Relaxed structures: amorphous Ge43Te50Se7

A learned potential made each cell by melting and quenching, and DFT then relaxed it at 0 K.

A cell of the glass, with its volume free (43 Ge, 7 Se and 50 Te atoms), relaxed in r2SCAN+rVV10:
100
Lattice="14.6318 0 0 0 14.6318 0 0 0 14.6318" pbc="T T T"
Te 9.767 7.695 0.246
Te 0.632 4.736 0.432
Ge 1.041 13.415 0.377
Te 11.386 11.418 0.45
Te 12.723 1.391 0.685
Ge 10.548 5.223 0.808
Te 6.726 11.919 0.823
Ge 3.088 3.192 1.253
Te 8.776 3.507 1.58
Ge 6.674 5.896 1.658
Te 0.82 11.152 1.73
Te 5.435 1.303 2.014
Se 5.903 8.343 2.017
Te 3.27 8.441 2.228
Ge 3.674 14.037 2.414
Te 1.144 0.488 2.539
Te 12.407 5.047 2.641
Ge 12.135 12.892 2.617
Te 9.639 14.195 2.702
Ge 11.097 2.019 2.851
Ge 0.392 8.605 3.337
Te 12.277 8.634 3.34
Te 5.13 5.1 3.781
Te 8.811 7.034 4.013
Te 4.32 12.074 3.993
Te 0.902 6.007 4.127
Ge 14.424 13.212 4.053
Ge 11.594 10.971 4.247
Ge 6.21 2.562 4.348
Ge 10.712 5.37 4.637
Ge 3.241 7.389 4.751
Te 9.038 10.691 4.776
Te 12.927 0.722 5.03
Ge 9.213 13.246 5.121
Te 3.756 1.859 5.318
Ge 2.002 12.122 5.333
Ge 6.94 6.069 5.665
Te 1.324 9.51 5.745
Se 10.189 3.354 5.778
Te 5.972 8.519 6.233
Te 6.955 13.976 6.2
Ge 11.322 13.804 6.371
Te 12.078 6.524 6.556
Ge 0.195 6.126 6.729
Te 12.651 11.529 6.652
Te 14.535 3.412 6.874
Se 3.404 5.317 7.159
Ge 1.764 0.508 7.313
Te 7.098 3.487 7.367
Ge 4.454 3.122 7.456
Ge 11.801 3.936 7.7
Te 3 12.699 7.784
Ge 7.954 0.997 7.962
Ge 4.598 7.223 8.041
Ge 8.469 6.833 8.295
Te 10.557 0.752 8.372
Ge 12.48 8.805 8.693
Se 14.346 14.564 8.792
Se 9.931 8.797 9.015
Ge 0.557 12.115 8.976
Ge 1.206 4.061 9.229
Te 2.894 8.868 9.161
Te 3.06 1.842 9.373
Te 6.74 10.786 9.725
Te 9.627 4.866 9.881
Te 13.345 6.454 10.074
Te 6.239 6.73 10.077
Ge 7.179 0.952 10.358
Ge 5.041 9.107 10.661
Se 14.263 3.016 11.045
Ge 0.567 0.618 11.061
Te 12.469 10.205 11.064
Te 6.054 3.182 11.186
Te 1.917 12.06 11.34
Ge 11.125 6.342 11.511
Ge 10.267 8.779 11.478
Te 5.514 13.863 11.534
Te 2.37 5.978 11.562
Ge 0.333 8.109 11.585
Te 9.489 1.12 11.651
Te 12.809 13.884 11.861
Ge 8.042 10.075 12.003
Se 9.257 12.173 12.139
Ge 8.607 4.017 12.377
Ge 1.272 3.889 12.692
Ge 14.565 12.335 12.968
Ge 5.341 1.462 13.23
Te 11.631 4.335 13.229
Te 4.361 9.217 13.154
Te 7.745 6.595 13.292
Ge 7.452 13.136 13.327
Te 2.487 1.703 13.527
Te 8.169 0.908 14.122
Ge 11.217 14.164 14.082
Te 14.081 7.86 14.185
Ge 2.694 6.708 14.336
Ge 6.801 9.403 14.384
Te 4.791 4.818 14.497
Ge 13.771 10.475 14.458
Te 3.626 13.189 14.553

A cell of the glass, with its volume free (43 Ge, 7 Se and 50 Te atoms), relaxed in r2SCAN+rVV10:
100
Lattice="14.5132 0 0 0 14.5132 0 0 0 14.5132" pbc="T T T"
Te 8.454 8.887 0.161
Se 12.474 0.053 0.381
Ge 13.525 2.262 0.571
Ge 4.591 0.787 0.713
Te 4.495 7.771 0.7
Te 8.362 13.268 1.053
Ge 14.043 11.969 1.248
Te 7.53 3.552 1.267
Ge 9.791 6.823 1.324
Ge 2.862 13.617 1.334
Te 0.916 9.517 1.486
Te 11.637 3.821 1.608
Ge 10.421 10.515 1.653
Te 1.26 2.821 1.872
Te 4.608 11.657 1.854
Se 11.797 8.341 1.972
Ge 10.658 14.359 2.026
Ge 6.619 8.873 2.242
Ge 3.326 7.263 3.093
Te 5.354 1.329 3.192
Te 4.411 4.927 3.16
Se 7.664 6.841 3.398
Ge 9.027 4.194 3.545
Te 13.769 5.558 3.503
Te 11.843 12.449 3.52
Ge 6.785 13.412 3.505
Ge 10.164 1.752 3.632
Te 1.469 13.81 3.561
Ge 3.078 11.172 4.172
Te 7.903 10.647 4.293
Te 12.762 1.832 4.426
Ge 1.178 7.091 4.44
Ge 12.054 7.698 4.391
Te 4.442 8.748 4.948
Ge 3.42 0.487 4.971
Ge 9.161 8.25 4.996
Te 14.338 9.328 5.01
Ge 9.839 12.155 5.208
Te 8.661 0.064 5.321
Ge 5.942 6.124 5.261
Te 7.227 3.457 5.575
Te 2.538 3.088 5.813
Te 4.76 12.674 5.776
Ge 13.432 4.203 5.888
Te 10.909 5.377 6.034
Te 12.556 0.063 6.643
Te 1.548 6.097 6.841
Te 11.093 10.471 6.862
Ge 9.414 3.508 7.049
Ge 6.225 9.829 7.088
Te 7.837 7.658 7.278
Ge 0.209 8.601 7.643
Se 1.686 14.291 7.626
Ge 10.869 1.615 7.894
Ge 3.541 3.006 8.207
Te 4.639 5.426 8.365
Te 5.356 1.088 8.508
Ge 3.778 13.221 8.524
Te 0.175 11.204 8.623
Ge 12.228 12.38 8.62
Te 12.317 7.765 8.822
Te 7.566 11.605 8.759
Te 4.123 9.236 8.875
Ge 9.557 9.687 9.068
Te 12.34 3.366 9.258
Te 9.576 14.449 9.313
Te 9.077 4.332 9.562
Ge 1.209 0.503 9.85
Ge 6.567 4.987 10.09
Te 1.825 3.061 10.207
Ge 5.272 11.459 10.222
Te 1.307 7.2 10.335
Ge 7.946 1.721 10.632
Ge 13.148 9.759 10.622
Se 11.115 11.269 10.565
Ge 13.342 6.168 10.917
Se 7.005 7.24 10.921
Se 2.862 13.719 11.026
Te 13.502 14.134 10.97
Ge 4.503 1.096 11.234
Ge 4.616 8.074 11.306
Ge 12.325 1.955 11.457
Ge 3.152 5.779 11.74
Te 6.544 13.88 11.872
Te 1.789 9.697 11.983
Te 6.105 3.823 12.389
Te 9.874 1.397 12.616
Te 5.698 10.131 12.621
Te 13.896 3.553 12.792
Te 12.572 7.912 12.888
Te 9.862 5.738 13.069
Ge 7.159 6.286 13.345
Ge 0.494 8.27 13.765
Te 1.19 13.088 13.966
Te 1.687 5.961 14.055
Te 12.041 11.307 14.115
Ge 7.029 0.779 14.178
Te 3.091 2.764 14.312
Ge 9.714 3.46 14.339
Ge 3.334 10.115 14.385

A cell of the glass, with its volume free (43 Ge, 7 Se and 50 Te atoms), relaxed in r2SCAN+rVV10:
100
Lattice="14.5806 0 0 0 14.5806 0 0 0 14.5806" pbc="T T T"
Te 12.91 9.108 0.101
Te 3.046 3.272 0.243
Ge 8.532 2.403 0.283
Te 6.922 0.152 0.429
Ge 11.965 14.533 0.476
Te 2.185 10.067 0.568
Ge 4.584 8.954 0.699
Ge 3.571 12.494 0.718
Ge 5.116 5.174 0.822
Te 10.267 12.353 0.914
Te 0.642 1.014 1.558
Te 14.185 5.318 1.651
Se 11.14 2.408 1.818
Te 7.352 6.967 1.994
Te 14.129 12.017 2.42
Ge 1.722 3.381 2.64
Ge 9.126 9.148 2.561
Ge 11.842 10.245 2.617
Te 7.448 3.128 2.803
Te 7.106 10.929 2.794
Ge 12.432 4.039 2.999
Te 3.802 6.089 2.968
Te 4.093 1.614 3.129
Ge 5.412 8.567 3.136
Ge 2.432 14.069 3.11
Ge 13.25 0.009 3.153
Ge 1.392 7.646 3.295
Te 8.719 14.219 3.485
Te 10.716 5.946 3.743
Ge 9.736 2.077 3.912
Ge 7.99 5.43 4.109
Te 13.255 8.741 4.518
Te 2.745 9.726 4.56
Ge 0.366 10.723 4.555
Te 10.677 12.777 4.762
Te 4.614 12.975 5.106
Te 0.616 0.161 5.215
Ge 5.687 0.887 5.24
Te 9.071 8.654 5.212
Te 12.945 3.052 5.413
Te 1.142 5.899 5.484
Ge 7.544 10.877 5.594
Se 5.529 5.104 5.968
Ge 11.084 4.75 6.088
Ge 0.645 12.415 6.321
Te 5.781 9.014 6.49
Te 8.99 3.222 6.792
Ge 3.284 5.152 6.914
Se 2.35 2.966 7.223
Ge 3.053 12.459 7.16
Ge 9.827 13.193 7.22
Ge 4.243 1.441 7.36
Te 7.502 14.178 7.541
Te 11.795 6.672 7.636
Ge 6.974 4.612 7.857
Ge 14.496 6.496 7.905
Te 11.986 10.125 7.881
Ge 4.107 10.333 8.017
Ge 13.412 12.458 8.002
Se 0.392 8.892 8.147
Te 9.37 10.899 8.38
Te 11.805 14.515 8.359
Se 3.235 14.27 8.734
Te 7.427 6.927 8.993
Ge 2.54 8.826 9.248
Te 5.726 2.732 9.323
Te 3.286 6.267 9.347
Te 12.712 3.273 9.622
Ge 0.747 4.595 9.611
Ge 8.089 1.22 9.691
Te 5.709 11.065 9.924
Te 0.195 12.194 10.183
Ge 13.066 9.963 10.508
Te 11.173 7.434 10.965
Ge 14.005 1.507 11.146
Te 2.044 2.349 11.08
Ge 8.694 6.306 11.199
Se 6.92 14.219 11.246
Se 9.007 3.897 11.297
Ge 12.646 13.796 11.293
Te 10.848 11.413 11.431
Te 0.219 6.099 11.943
Te 2.253 9.404 11.867
Ge 4.109 11.263 11.93
Ge 12.246 4.778 12.021
Te 3.128 13.577 12.739
Te 10.537 0.843 12.824
Ge 5.451 0.933 12.78
Te 6.983 3.732 12.928
Ge 1.185 3.841 13.044
Ge 8.624 13.452 13.186
Te 4.843 7.042 13.433
Te 13.474 2.674 13.538
Ge 10.836 7.941 13.526
Ge 7.836 6.689 13.632
Te 8.618 9.285 13.623
Te 14.001 13.128 13.642
Ge 11.997 11.441 13.756
Te 5.697 11.136 14.06
Te 10.418 5.605 14.541

A cell of the glass, with its volume free (43 Ge, 7 Se and 50 Te atoms), relaxed in r2SCAN+rVV10:
100
Lattice="14.5811 0 0 0 14.5811 0 0 0 14.5811" pbc="T T T"
Te 12.312 7.006 0.076
Te 5.577 12.391 0.14
Te 11.524 11.913 0.432
Te 7.014 3.601 0.491
Se 11.923 2.772 0.832
Ge 4.577 4.9 0.856
Te 9.01 0.372 1.247
Ge 1.844 5.52 1.157
Ge 0.662 11.179 1.178
Ge 14.338 1.821 1.28
Ge 9.941 7.468 1.495
Se 5.412 7.001 1.788
Te 2.856 9.825 1.974
Te 8.032 9.692 2.343
Te 1.542 13.313 2.596
Te 13.903 5.392 2.717
Te 9.562 5.24 2.958
Te 12.343 9.338 3.027
Te 13.551 14.421 3.11
Te 5.68 0.957 3.195
Ge 4.481 3.352 3.152
Se 2.186 2.507 3.344
Ge 5.894 11.138 3.255
Te 10.781 1.119 4.196
Se 7.773 12.467 4.182
Ge 13.67 7.506 4.296
Ge 1.049 4.293 4.444
Ge 2.669 10.067 4.5
Te 2.857 6.125 4.814
Ge 7.626 2.587 4.902
Te 4.945 9.068 5.227
Ge 9.898 6.365 5.263
Ge 1.264 8.19 5.284
Ge 1.932 12.345 5.293
Ge 11.978 10.574 5.388
Te 4.206 14.162 5.488
Te 8.74 8.654 5.66
Te 10.933 13.109 5.655
Te 5.254 3.712 5.778
Te 11.628 3.086 5.889
Te 0.289 0.414 6.042
Ge 14.238 3.016 6.114
Ge 6.529 6.196 6.09
Se 14.246 10.797 6.128
Ge 6.631 13.274 6.06
Te 12.336 6.59 6.366
Te 8.681 4.696 6.908
Te 7.87 0.811 7.037
Ge 10.78 9.224 7.345
Ge 13.016 13.379 7.46
Te 1.394 7.952 7.886
Ge 4.081 9.158 7.901
Te 3.506 12.096 7.861
Ge 5.492 1.72 8.117
Te 6.316 11.611 8.061
Ge 2.692 2.81 8.353
Te 5.107 6.498 8.409
Ge 13.686 9.525 8.351
Te 9.577 11.491 8.431
Te 0.058 4.002 8.507
Te 1.433 0.406 8.736
Te 11.876 0.615 9.238
Te 9.681 7.327 9.309
Se 6.866 3.222 9.636
Te 14.272 11.742 9.979
Ge 14.148 1.833 10.228
Ge 9.096 9.67 10.267
Te 5.25 14.309 10.444
Ge 6.882 6.884 10.45
Te 13.531 7.248 10.635
Ge 11.731 12.822 10.741
Te 2.548 9.049 10.878
Te 6.627 9.571 11.034
Te 3.046 3.048 11.085
Ge 5.555 2.165 11.266
Te 11.79 4.145 11.483
Ge 1.433 6.491 11.643
Ge 2.81 0.272 11.73
Te 8.688 13.189 11.95
Ge 11.118 7.082 11.961
Se 10.751 9.892 12.018
Ge 0.248 10.03 12.07
Te 9.584 2.57 12.206
Ge 7.371 4.872 12.573
Te 4.881 6.172 12.56
Ge 12.203 13.707 13.168
Ge 3.501 9.365 13.391
Te 2.074 11.705 13.43
Ge 9.425 11.234 13.566
Te 14.517 0.124 13.726
Ge 5.956 1.681 13.652
Te 0.768 4.052 13.674
Te 8.523 7.039 13.734
Ge 12.807 4.537 13.909
Ge 10.79 1.063 14.008
Ge 7.339 14.192 13.965
Te 1.419 7.685 14.116
Ge 5.958 8.02 14.232
Te 3.606 0.883 14.332
Ge 7.211 10.312 14.557

A cell of the glass, with its volume free (43 Ge, 7 Se and 50 Te atoms), relaxed in r2SCAN+rVV10:
100
Lattice="14.6055 0 0 0 14.6055 0 0 0 14.6055" pbc="T T T"
Te 4.75 3.617 0.078
Ge 5.605 0.869 0.165
Ge 1.241 10.232 0.189
Te 6.064 12.516 0.294
Ge 12.459 6.044 0.535
Te 8.691 3.454 0.61
Ge 12.883 3.586 0.603
Te 6.68 6.992 0.96
Ge 9.221 8.054 1.168
Se 3.873 9.536 1.198
Ge 7.891 1.076 1.267
Ge 2.382 3.409 1.26
Ge 8.416 12.098 1.621
Te 12.249 8.422 1.831
Te 1.518 12.452 1.848
Se 1.885 5.642 1.991
Ge 13.892 0.048 2.229
Te 0.297 8.866 2.403
Ge 7.574 4.958 2.453
Ge 4.027 11.63 2.594
Te 12.195 12.588 2.552
Te 12.076 2.232 2.694
Ge 5.062 8.209 2.869
Te 9.975 5.621 3.405
Te 5.092 0.286 3.585
Te 6.774 10.411 3.647
Te 7.863 14.404 3.563
Te 2.342 2.333 3.661
Ge 14.309 11.508 3.81
Ge 3.302 4.953 3.908
Te 9.445 9.874 4.412
Ge 6.172 4.228 4.463
Ge 14.005 2.632 4.931
Te 13.751 5.429 4.979
Te 3.071 10.572 5.01
Ge 9.096 7.37 5.1
Te 0.274 13.934 5.289
Te 6.521 6.819 5.484
Te 8.528 3.409 5.621
Ge 4.839 1.69 5.932
Ge 1.647 5.277 5.891
Te 12.749 10.048 5.966
Ge 5.52 10.299 6.266
Ge 2.325 12.745 6.358
Te 10.732 13.448 6.806
Te 7.334 1.261 7.006
Te 11.817 2.946 6.973
Se 10.285 6.831 7.105
Te 1.492 2.962 7.31
Se 5.919 12.505 7.265
Ge 4.146 14.142 7.265
Ge 13.904 7.013 7.422
Se 1.773 7.096 7.393
Ge 13.26 12.318 7.405
Ge 7.404 5.453 7.737
Ge 10.87 9.099 7.705
Te 4.941 4.277 7.877
Se 8.708 10.156 8.209
Te 1.527 11.077 8.235
Ge 11.293 0.815 8.443
Ge 13.861 3.121 8.627
Ge 8.805 12.707 8.738
Ge 6.321 2.423 9.3
Te 4.869 9.488 9.362
Ge 6.17 7.135 9.51
Ge 12.576 11.29 9.688
Te 3.171 14.601 9.743
Te 13.344 5.409 9.771
Te 13.568 0.719 9.864
Te 8.652 3.789 9.888
Te 11.822 8.704 10.152
Te 9.507 1.17 10.376
Ge 1.936 12.402 10.498
Te 4.333 5.556 10.628
Te 0.705 8.932 10.714
Ge 9.123 9.923 10.8
Te 10.611 12.595 10.85
Te 6.723 11.443 11.004
Ge 1.028 5.968 11.357
Ge 3.189 9.236 11.434
Ge 14.384 11.391 11.368
Te 7.761 7.584 11.568
Te 1.193 3.236 12.006
Te 6.681 1.043 12.308
Ge 3.847 2.276 12.337
Se 3.325 11.448 12.297
Ge 11.986 0.673 12.404
Ge 7.617 13.26 12.871
Te 11.578 3.237 12.959
Te 3.858 7.26 12.959
Ge 6.589 9.564 13.154
Ge 12.109 8.825 13.453
Te 14.366 7.059 13.63
Te 10.244 6.453 13.783
Te 13.488 11.461 13.819
Te 14.27 0.229 14.028
Te 3.139 0.241 14.058
Te 9.141 10.195 14.064
Ge 0.463 2.703 14.446
Te 9.65 14.189 14.547
